Relaxed crystal structures

Hf2Fe3Co (P63/mmc), relaxed in revTPSS:
{"group": "P6_3/mmc", "cell": {"a": 4.855, "c": 7.984}, "sites": [["Hf", "4f", "1/3", "2/3", 0.0622], ["Co", "2a", 0, 0, 0], ["Fe", "6h", 0.8326, 0.6652, 0.25]]}

Fe3CoB2 (Cmmm), relaxed in revTPSS:
{"group": "Cmmm", "cell": {"a": 7.095, "b": 7.036, "c": 4.158}, "sites": [["Co", "4g", 0.167, 0, 0], ["Fe", "4h", 0.3359, 0, 0.5], ["Fe", "4i", 0, 0.3332, 0], ["Fe", "4j", 0, 0.1648, 0.5], ["B", "8m", 0.25, 0.25, 0.2517]]}

Fe3Co3Be2 (P4mm), relaxed in revTPSS:
{"group": "P4mm", "cell": {"a": 3.887, "c": 5.236}, "sites": [["Be", "2c", 0.5, 0, 0], ["Fe", "2c", 0.5, 0, 0.5028], ["Fe", "1a", 0, 0, 0.2306], ["Co", "1b", 0.5, 0.5, 0.2428], ["Co", "1a", 0, 0, 0.7707], ["Co", "1b", 0.5, 0.5, 0.7678]]}

Fe4Co9Be3 (P4/mmm), relaxed in revTPSS:
{"group": "P4/mmm", "cell": {"a": 5.483, "c": 5.367}, "sites": [["Co", "1a", 0, 0, 0], ["Be", "1c", 0.5, 0.5, 0], ["Be", "2f", 0, 0.5, 0], ["Fe", "1b", 0, 0, 0.5], ["Fe", "1d", 0.5, 0.5, 0.5], ["Fe", "2e", 0, 0.5, 0.5], ["Co", "8r", 0.2526, 0.2526, 0.2406]]}
